Relaxed structures: Ca(111) on VC(001) (rock salt structure)

The metal film is strained to fit the substrate, and the learned potential PET-MAD placed it. DFT then relaxed the substrate's upper half and the film's two nearest planes, with the rest of the film rigid.

The strained film alone (28 Ca atoms), relaxed in r2SCAN+rVV10:
28
Lattice="2.9262 5.8524 0 -11.7048 8.7786 0 0 0 29.3802" pbc="T T F"
Ca 0.433 5.113 14.349
Ca -3.23 6.773 14.347
Ca -7.044 8.476 14.328
Ca -10.875 10.087 14.347
Ca -3.631 10.574 14.347
Ca -7.459 12.169 14.327
Ca -2.862 3.012 14.358
Ca -0.994 2.16 17.515
Ca -4.743 3.829 17.514
Ca -1.407 5.92 17.518
Ca -5.164 7.594 17.483
Ca -8.934 9.267 17.487
Ca -5.581 11.355 17.489
Ca -9.35 13.028 17.482
Ca 0.191 4.365 20.692
Ca -3.571 6.037 20.692
Ca -7.334 7.709 20.692
Ca -0.227 8.127 20.692
Ca -11.096 9.381 20.692
Ca -3.989 9.799 20.692
Ca -7.752 11.471 20.692
Ca -2.178 4.225 23.895
Ca -5.94 5.897 23.895
Ca 1.166 6.315 23.895
Ca -9.702 7.569 23.895
Ca -2.596 7.987 23.895
Ca -6.358 9.66 23.895
Ca -10.121 11.332 23.895

The substrate's slab alone (44 C and 44 V atoms), relaxed in r2SCAN+rVV10:
88
Lattice="2.9262 5.8524 0 -11.7048 8.7786 0 0 0 29.3802" pbc="T T F"
C -1.464 1.463 5.5
C -4.39 4.389 5.5
C -1.464 4.389 5.5
C 1.462 4.389 5.5
C -7.316 7.315 5.5
C -4.39 7.315 5.5
C -1.464 7.315 5.5
C -10.242 10.241 5.5
C -7.316 10.241 5.5
C -4.39 10.241 5.5
C -7.316 13.168 5.5
V 0 0 5.676
V -2.927 2.926 5.676
V 0 2.926 5.676
V -5.853 5.852 5.676
V -2.927 5.852 5.676
V 0 5.852 5.676
V -8.779 8.778 5.676
V -5.853 8.778 5.676
V -2.927 8.778 5.676
V -8.779 11.704 5.676
V -5.853 11.704 5.676
C 0 0 7.616
V -1.463 1.463 7.616
C -2.926 2.926 7.616
C 0 2.926 7.616
V -4.389 4.389 7.616
V -1.463 4.389 7.616
V 1.463 4.389 7.616
C -5.852 5.853 7.616
C -2.926 5.853 7.616
C 0 5.853 7.616
V -7.316 7.316 7.616
V -4.389 7.316 7.616
V -1.463 7.316 7.616
C -8.779 8.779 7.616
C -5.852 8.779 7.616
C -2.926 8.779 7.616
V -10.242 10.242 7.616
V -7.315 10.242 7.616
V -4.389 10.242 7.616
C -8.779 11.705 7.616
C -5.852 11.705 7.616
V -7.315 13.168 7.616
V 0.001 0.001 9.635
V -2.926 2.927 9.635
V 0.001 2.927 9.635
V -5.852 5.853 9.635
V -2.926 5.853 9.635
V 0.001 5.853 9.635
V -8.778 8.779 9.635
V -5.852 8.779 9.635
V -2.926 8.779 9.635
V -8.778 11.706 9.635
V -5.852 11.706 9.635
C -1.462 1.464 9.72
C -4.389 4.39 9.72
C -1.463 4.39 9.72
C 1.464 4.39 9.72
C -7.315 7.316 9.72
C -4.389 7.316 9.72
C -1.463 7.316 9.72
C -10.241 10.242 9.72
C -7.315 10.242 9.72
C -4.389 10.242 9.72
C -7.315 13.169 9.72
V -1.462 1.464 11.633
V -4.389 4.39 11.633
V -1.462 4.39 11.633
V 1.464 4.39 11.633
V -7.315 7.316 11.633
V -4.389 7.316 11.633
V -1.462 7.316 11.633
V -10.241 10.242 11.633
V -7.315 10.242 11.633
V -4.389 10.242 11.633
V -7.315 13.169 11.633
C 0.001 0.001 11.8
C -2.926 2.927 11.8
C 0.001 2.927 11.8
C -5.852 5.853 11.8
C -2.926 5.853 11.8
C 0.001 5.853 11.8
C -8.778 8.779 11.8
C -5.852 8.779 11.8
C -2.926 8.779 11.8
C -8.778 11.706 11.8
C -5.852 11.706 11.8

The strained film alone (28 Ca atoms), relaxed in r2SCAN+rVV10:
28
Lattice="2.9262 5.8524 0 -11.7048 8.7786 0 0 0 29.3802" pbc="T T F"
Ca -3.04 2.988 14.106
Ca 0.304 5.078 14.106
Ca -3.458 6.75 14.106
Ca -7.22 8.422 14.106
Ca -10.983 10.094 14.106
Ca -3.876 10.512 14.106
Ca -7.639 12.184 14.106
Ca -1.412 1.462 17.223
Ca -1.83 5.224 17.223
Ca -5.593 6.896 17.223
Ca -9.355 8.568 17.223
Ca -2.248 8.986 17.223
Ca -6.011 10.658 17.223
Ca -9.773 12.33 17.223
Ca -0.202 3.578 20.419
Ca -3.964 5.25 20.419
Ca -7.726 6.922 20.419
Ca -0.62 7.34 20.419
Ca -4.382 9.012 20.419
Ca -8.144 10.684 20.419
Ca -8.562 14.447 20.419
Ca -2.571 3.438 23.623
Ca -6.333 5.11 23.623
Ca 0.774 5.528 23.623
Ca -2.989 7.201 23.623
Ca -6.751 8.873 23.623
Ca -10.513 10.545 23.623
Ca -7.169 12.635 23.623
